Relaxed surfaces of ScLuO3 (Ibca)

Miller indices refer to the conventional cell with roughly a = 10.1 Å, b = 10.1 Å, c = 10.1 Å. A slab's termination, or an adsorbate's site, needn't be the most stable one. Unless it was free, the lattice is the bulk crystal's, which may come from another functional.

A (111) slab (32 Lu, 96 O and 32 Sc atoms), relaxed in r2SCAN+rVV10:
160
Lattice="14.2234 0 0 -7.0936 12.3582 0 0 0 26.1012" pbc="T T F"
O -0.023 1.967 7.671
O -5.404 11.485 7.726
O 5.397 11.474 7.74
O 3.372 2.159 7.935
O 10.571 1.834 8.048
O 7.267 2.081 8.138
O 7.313 8.241 8.053
O 1.951 5.043 8.224
O 5.257 5.055 8.16
O 8.705 5.399 8.162
O -3.82 8.155 8.202
O 1.892 11.74 8.277
Sc -0.018 0.064 8.445
Lu 5.288 2.88 8.477
Lu 9.048 3.252 8.489
Sc 6.866 6.35 8.545
Sc 3.155 0.216 8.623
Lu 12.444 2.748 8.579
Lu 5.643 9.529 8.601
Lu 1.546 2.984 8.723
Sc 7.189 0.123 8.819
Sc 3.572 6.079 8.824
Sc 10.487 6.247 8.78
Lu -5.338 9.586 8.766
Sc 3.813 12.291 8.78
Lu -2.066 9.124 8.972
Lu 1.765 9.716 8.992
Sc 0.352 6.01 9.078
O -1.494 6.962 9.071
O 1.859 7.541 9.112
O -0.328 10.372 9.054
O 5.18 0.72 9.303
O 10.959 4.254 9.337
O 5.036 7.497 9.304
O -0.328 4.101 9.541
O -3.476 10.698 9.526
O 3.799 10.125 9.56
O 1.631 0.937 9.699
O 12.634 1.001 9.699
O 7.072 10.526 9.764
O 8.675 3.201 10.577
O 5.384 3.306 10.583
O 7.161 6.045 10.552
O 10.411 6.444 10.789
O 7.406 0.084 10.853
O 3.448 5.849 10.852
O 10.339 0.012 10.98
O 1.939 3.463 11.007
O -5.15 9.087 11.002
O 0.298 6.202 11.118
O -1.859 9.087 11.085
O 1.557 9.62 11.101
Lu 5.533 1.214 11.392
Sc 10.405 4.312 11.369
Lu -1.761 6.923 11.384
Lu 5.314 6.983 11.401
Lu 2.03 7.471 11.409
Sc -0.317 10.503 11.421
Sc 0.017 4.115 11.602
Sc 7.09 4.176 11.601
Sc -3.623 10.35 11.584
Sc 3.593 10.414 11.593
Lu 12.193 0.928 11.776
Lu 1.73 1.388 11.786
Lu 8.904 1.386 11.803
Sc 3.769 3.984 11.81
Lu 8.626 7.156 11.804
Sc 7.384 10.216 11.771
O -0.279 2.144 12.125
O 5.509 11.14 12.069
O -5.249 11.576 12.076
O -1.958 4.883 12.177
O -1.986 11.593 12.18
O 3.848 8.352 12.263
O 3.776 1.906 12.409
O 10.724 2.515 12.366
O 6.783 8.251 12.365
O 8.787 5.039 12.596
O 5.509 5.126 12.595
O 7.03 2.31 12.666
O 0.045 10.169 13.436
O -1.712 7.441 13.505
O 1.567 7.353 13.507
O 0.293 4.228 13.736
O -3.648 9.965 13.735
O 3.3 10.573 13.692
O 3.227 4.127 13.838
O 9.061 0.887 13.921
O 9.034 7.596 13.924
O 12.324 0.903 14.026
O 1.567 1.339 14.032
O 7.355 10.335 13.976
Sc -0.309 2.263 14.33
Lu -1.55 5.323 14.297
Sc 3.307 8.495 14.292
Lu -1.829 11.093 14.298
Lu 5.346 11.091 14.315
Lu -5.117 11.551 14.326
Sc 3.483 2.065 14.508
Sc 10.699 2.129 14.518
Sc -0.015 8.303 14.5
Sc 7.059 8.364 14.499
Sc 7.393 1.976 14.68
Lu 5.046 5.008 14.692
Lu 1.761 5.497 14.7
Lu 8.836 5.556 14.717
Sc -3.329 8.167 14.732
Lu 1.543 11.265 14.709
O 5.519 2.859 15
O 8.934 3.392 15.016
O 6.778 6.277 14.983
O 3.83 0.109 15.121
O 12.225 3.393 15.099
O 5.137 9.016 15.094
O 6.764 0.037 15.248
O 3.628 6.631 15.249
O -3.336 6.036 15.313
O -0.085 6.434 15.549
O 1.692 9.173 15.518
O -1.599 9.278 15.524
O 0.004 1.953 16.337
O -5.559 11.478 16.402
O 5.444 11.542 16.402
O 3.277 2.354 16.541
O 10.552 1.782 16.575
O 7.404 8.378 16.56
O 2.039 4.982 16.797
O -3.883 8.225 16.764
O 1.895 11.759 16.798
O 7.404 2.107 17.047
O 5.216 4.939 16.989
O 8.569 5.517 17.03
Sc 6.723 6.469 17.023
Lu 5.311 2.764 17.11
Lu 9.141 3.355 17.129
Sc 3.262 0.188 17.321
Lu 12.414 2.893 17.336
Sc -3.412 6.233 17.321
Sc 3.504 6.4 17.277
Sc -0.113 12.356 17.282
Lu 5.529 9.495 17.379
Lu 1.433 2.95 17.5
Lu -5.368 9.731 17.522
Sc 3.921 12.263 17.478
Sc 0.209 6.129 17.556
Lu -1.972 9.227 17.612
Lu 1.787 9.6 17.625
Sc 14.187 0.057 17.656
O 5.183 0.739 17.824
O 10.896 4.324 17.899
O -1.629 7.08 17.939
O 1.819 7.424 17.941
O 5.124 7.437 17.877
O -0.238 4.239 18.048
O -0.191 10.398 17.964
O -3.495 10.645 18.053
O 3.704 10.321 18.166
O 1.679 1.005 18.362
O 12.48 0.994 18.375
O 7.098 10.512 18.431

A (110) slab (16 Lu, 48 O and 16 Sc atoms), relaxed in r2SCAN+rVV10 with the first 33 atoms held:
80
Lattice="8.7243 0 0 -2.9124 8.2238 0 0 0 28.2656" pbc="T T F"
O 3.638 2.388 11.372
Sc 5.761 2.094 11.48
Sc -0.057 6.206 11.48
O 7.885 1.8 11.589
Lu 2.642 4.298 11.736
O 2.065 6.458 11.777
O -0.642 8.206 11.779
Sc -0.275 3.277 13.002
O 5.17 0.76 13.07
O 6.257 3.33 13.111
O 5.093 7.525 13.138
Lu 3.04 1.348 13.262
Lu 5.946 5.46 13.262
O 3.833 5.043 13.412
O -0.547 5.345 13.385
O 1.774 3.16 13.453
Sc 3.052 7.091 13.521
O 2.009 0.167 14.745
O -0.543 2.136 14.746
Lu 5.953 1.958 14.787
O 1.848 6.066 14.935
Sc 8.652 0.051 15.043
Sc 2.834 4.163 15.043
O 3.82 2.259 15.151
O 6.211 6.19 15.339
Lu -0.285 6.367 15.298
O 3.659 8.159 15.341
Sc 2.616 1.234 16.564
O 3.894 5.166 16.632
O 6.215 2.98 16.701
O 1.835 3.283 16.673
Lu -0.277 2.865 16.824
Lu 2.629 6.977 16.824
O 4.91 4.282 7.648
O 2.332 6.233 7.693
Lu 0.222 6.01 7.811
O 7.523 1.588 7.861
O -1.9 6.492 7.904
Sc 0.005 0.036 8.131
Sc 2.944 4.208 8.088
Lu 5.52 2.308 8.198
O 0.767 4.086 8.221
O 3.329 2.156 8.315
Sc 5.623 5.341 9.273
O 1.019 1.032 9.518
Lu -0.254 2.834 9.599
O 0.434 7.051 9.592
O 4.822 7.346 9.564
Lu 2.681 6.986 9.694
O 6.353 3.424 9.821
O 5.248 0.875 9.865
Sc 3.106 0.967 9.935
O 3.565 4.933 9.866
O 0.522 4.183 11.158
O 6.565 5.949 11.167
Lu -2.736 8.109 11.276
O 0.56 0.772 16.991
O -0.605 4.996 16.987
O 0.508 7.571 17.008
Sc 5.972 5.043 17.053
O 6.303 0.154 18.305
O 3.613 1.887 18.28
Lu 3.034 4.058 18.345
Sc 5.727 2.131 18.647
O -2.191 6.507 18.569
O 2.035 5.941 18.688
Sc -0.03 6.225 18.73
O 7.854 2.382 18.868
Lu 8.433 0.196 18.983
O 5.151 4.138 18.96
Sc 2.582 7.549 20.005
O 0.488 7.544 20.12
O 2.141 3.427 20.195
Lu 3.034 1.375 20.274
O -0.721 4.856 20.317
Lu 5.959 5.48 20.281
Sc 0.248 3.062 20.392
O 0.856 1.105 20.53
O 5.216 1.345 20.473
O 4.482 7 20.47

A (111) slab (48 Lu, 144 O and 48 Sc atoms), relaxed in r2SCAN+rVV10 with the first 80 atoms held:
240
Lattice="14.2234 0 0 -7.0936 12.3582 0 0 0 31.9173" pbc="T T F"
O 0.056 10.179 13.436
O 1.562 7.331 13.513
O -1.718 7.442 13.519
O 0.286 4.237 13.72
O -3.639 9.979 13.721
O 3.293 10.562 13.676
O 3.225 4.147 13.847
O 9.06 0.864 13.922
O 9.046 7.596 13.92
O 12.34 0.908 14.024
O 1.577 1.337 14.033
O 7.348 10.334 14
Sc -0.285 2.276 14.293
Lu -1.561 5.354 14.31
Sc 3.279 8.455 14.293
Lu -1.791 11.099 14.296
Lu 5.32 11.099 14.296
Lu -5.108 11.533 14.31
Sc 3.529 2.127 14.505
Sc 10.64 2.127 14.505
Sc -0.018 8.306 14.505
Sc 7.094 8.306 14.505
Sc 7.343 1.978 14.716
Lu 5.072 5.079 14.7
Lu 1.755 5.513 14.713
Lu 8.867 5.513 14.713
Sc -3.315 8.157 14.716
Lu 1.525 11.258 14.7
O 5.481 2.917 14.976
O 8.941 3.346 14.986
O 6.84 6.278 15.009
O 12.221 3.389 15.087
O 5.142 9.016 15.089
O 3.833 0.107 15.162
O 6.772 0.017 15.289
O -3.329 6.05 15.334
O 3.603 6.633 15.289
O 1.682 9.17 15.49
O -1.598 9.281 15.496
O -0.092 6.433 15.573
O 0.038 1.954 16.344
O -5.549 11.464 16.421
O 5.394 11.574 16.427
O 10.566 1.754 16.629
O 3.275 2.337 16.584
O 7.398 8.369 16.628
O 1.948 4.997 16.83
O -3.887 8.28 16.755
O 1.934 11.729 16.828
O 7.33 2.109 16.908
O 5.228 5.04 16.932
O 8.688 5.47 16.941
Sc 3.261 0.23 17.201
Lu 5.302 2.874 17.204
Lu 12.414 2.874 17.204
Lu 9.097 3.307 17.218
Sc 6.826 6.409 17.201
Lu 5.55 9.487 17.218
Sc -0.036 0.081 17.413
Sc 7.076 0.081 17.413
Sc -3.583 6.26 17.413
Sc 3.529 6.26 17.413
Lu 1.507 3.033 17.608
Sc 0.231 6.111 17.625
Lu -2.04 9.212 17.608
Lu -5.356 9.646 17.621
Lu 1.755 9.646 17.621
Sc 3.796 12.29 17.625
O -1.631 7.05 17.884
O 1.829 7.479 17.894
O -0.272 10.411 17.917
O 5.123 0.791 17.997
O 5.109 7.522 17.995
O 10.944 4.239 18.07
O -0.34 4.15 18.197
O 3.783 10.183 18.242
O -3.509 10.766 18.197
O 1.664 0.945 18.398
O 12.607 1.056 18.404
O 7.02 10.565 18.481
O -0.02 1.965 7.678
O -5.409 11.484 7.735
O 5.399 11.478 7.748
O 3.37 2.159 7.934
O 10.571 1.832 8.049
O 7.265 2.082 8.134
O 7.313 8.244 8.054
O 1.949 5.043 8.222
O 5.255 5.056 8.156
O 8.705 5.399 8.159
O -3.821 8.157 8.202
O 1.891 11.738 8.273
Sc -0.018 0.066 8.456
Lu 5.286 2.88 8.474
Lu 9.048 3.251 8.487
Sc 6.866 6.351 8.541
Sc 3.155 0.216 8.623
Lu 12.444 2.748 8.578
Lu 5.643 9.53 8.601
Lu 1.548 2.985 8.728
Sc 7.189 0.125 8.814
Sc 3.571 6.078 8.818
Sc 10.487 6.246 8.776
Lu -5.34 9.585 8.773
Sc 3.811 12.292 8.784
Lu -2.067 9.124 8.971
Lu 1.764 9.713 8.988
Sc 0.349 6.01 9.075
O -1.496 6.963 9.071
O 1.855 7.539 9.112
O -0.328 10.371 9.058
O 5.18 0.72 9.297
O 10.96 4.254 9.332
O 5.033 7.499 9.294
O -0.328 4.102 9.54
O -3.476 10.697 9.527
O 3.796 10.124 9.558
O 1.638 0.938 9.707
O 12.633 1.005 9.705
O 7.068 10.52 9.777
O 7.161 6.052 10.543
O 8.677 3.194 10.572
O 5.374 3.309 10.579
O 7.405 0.083 10.846
O 3.447 5.851 10.845
O 10.413 6.446 10.782
O 10.337 0.011 10.982
O 1.943 3.467 11.014
O -5.151 9.087 11.009
O 0.293 6.204 11.115
O -1.859 9.088 11.087
O 1.555 9.615 11.099
Lu 5.534 1.22 11.389
Sc 10.404 4.311 11.365
Lu -1.765 6.923 11.384
Lu 5.315 6.987 11.392
Lu 2.027 7.465 11.406
Sc -0.316 10.508 11.411
Sc 0.015 4.123 11.601
Sc 7.09 4.171 11.603
Sc -3.618 10.35 11.584
Sc 3.583 10.409 11.592
Lu 12.188 0.929 11.779
Lu 1.74 1.393 11.793
Lu 8.892 1.385 11.809
Sc 3.774 3.999 11.816
Lu 8.627 7.147 11.801
Sc 7.383 10.209 11.783
O -0.274 2.144 12.124
O 5.506 11.136 12.074
O -5.252 11.577 12.082
O -1.964 4.889 12.181
O -1.979 11.598 12.178
O 3.841 8.339 12.265
O 3.785 1.914 12.427
O 10.717 2.51 12.378
O 6.785 8.241 12.386
O 8.794 5.034 12.569
O 5.51 5.143 12.58
O 7.021 2.307 12.651
O 8.659 3.243 19.337
O 5.375 3.353 19.348
O 7.148 6.08 19.266
O 7.384 0.146 19.531
O 3.452 5.876 19.54
O 10.384 6.473 19.49
O 10.328 0.047 19.652
O 1.91 3.498 19.736
O -5.169 9.147 19.739
O 0.22 6.242 19.793
O -1.895 9.168 19.835
O 1.57 9.609 19.843
Lu 5.542 1.239 20.116
Sc 10.395 4.388 20.101
Lu -1.794 6.994 20.125
Lu 5.277 7.002 20.108
Lu 1.981 7.457 20.138
Sc -0.308 10.536 20.134
Sc 7.079 4.216 20.314
Sc -0.069 4.263 20.317
Sc 3.492 10.336 20.325
Sc -3.53 10.395 20.333
Lu 12.142 0.922 20.511
Lu 8.854 1.399 20.525
Lu 1.71 1.463 20.533
Lu 8.635 7.167 20.529
Sc 7.391 10.237 20.506
Sc 3.766 4.076 20.552
O -0.347 2.183 20.802
O 5.521 11.13 20.818
O -5.289 11.657 20.83
O -1.997 4.92 20.904
O 3.832 8.376 20.935
O -1.997 11.658 20.908
O 3.756 1.941 21.135
O 10.722 2.536 21.072
O 6.764 8.303 21.071
O 8.796 5.078 21.338
O 5.492 5.193 21.345
O 7.008 2.335 21.374
O 0.007 10.225 22.14
O -1.692 7.449 22.21
O 1.536 7.382 22.212
O 0.274 4.285 22.378
O -3.672 10.048 22.39
O 3.28 10.621 22.36
O 9.137 0.888 22.624
O 3.21 4.132 22.586
O 8.989 7.667 22.621
O 12.315 0.848 22.805
O 1.441 1.424 22.846
Sc -0.403 2.377 22.843
O 7.404 10.374 22.86
Lu 5.311 11.032 22.929
Lu -5.08 11.621 22.946
Sc 3.682 2.14 23.142
Sc 10.598 2.309 23.099
Sc 6.98 8.262 23.103
Sc 3.265 8.453 23.133
Lu -1.808 11.159 23.144
Lu -1.602 5.402 23.189
Lu 1.725 5.639 23.339
Sc -3.21 8.171 23.294
Lu 1.432 11.214 23.316
Sc 7.303 2.035 23.377
Lu 5.121 5.136 23.431
Lu 8.883 5.507 23.443
Sc -0.036 8.321 23.461
O 5.184 9.007 23.644
O 3.767 0.23 23.715
O 12.22 3.344 23.696
O 5.464 2.988 23.759
O 8.914 3.331 23.761
O 6.904 6.305 23.783
O 6.856 0.143 23.863
O 3.598 6.554 23.868
O -3.424 6.228 23.984
O -0.034 6.422 24.239
O -1.739 9.261 24.182
O 1.676 9.267 24.17
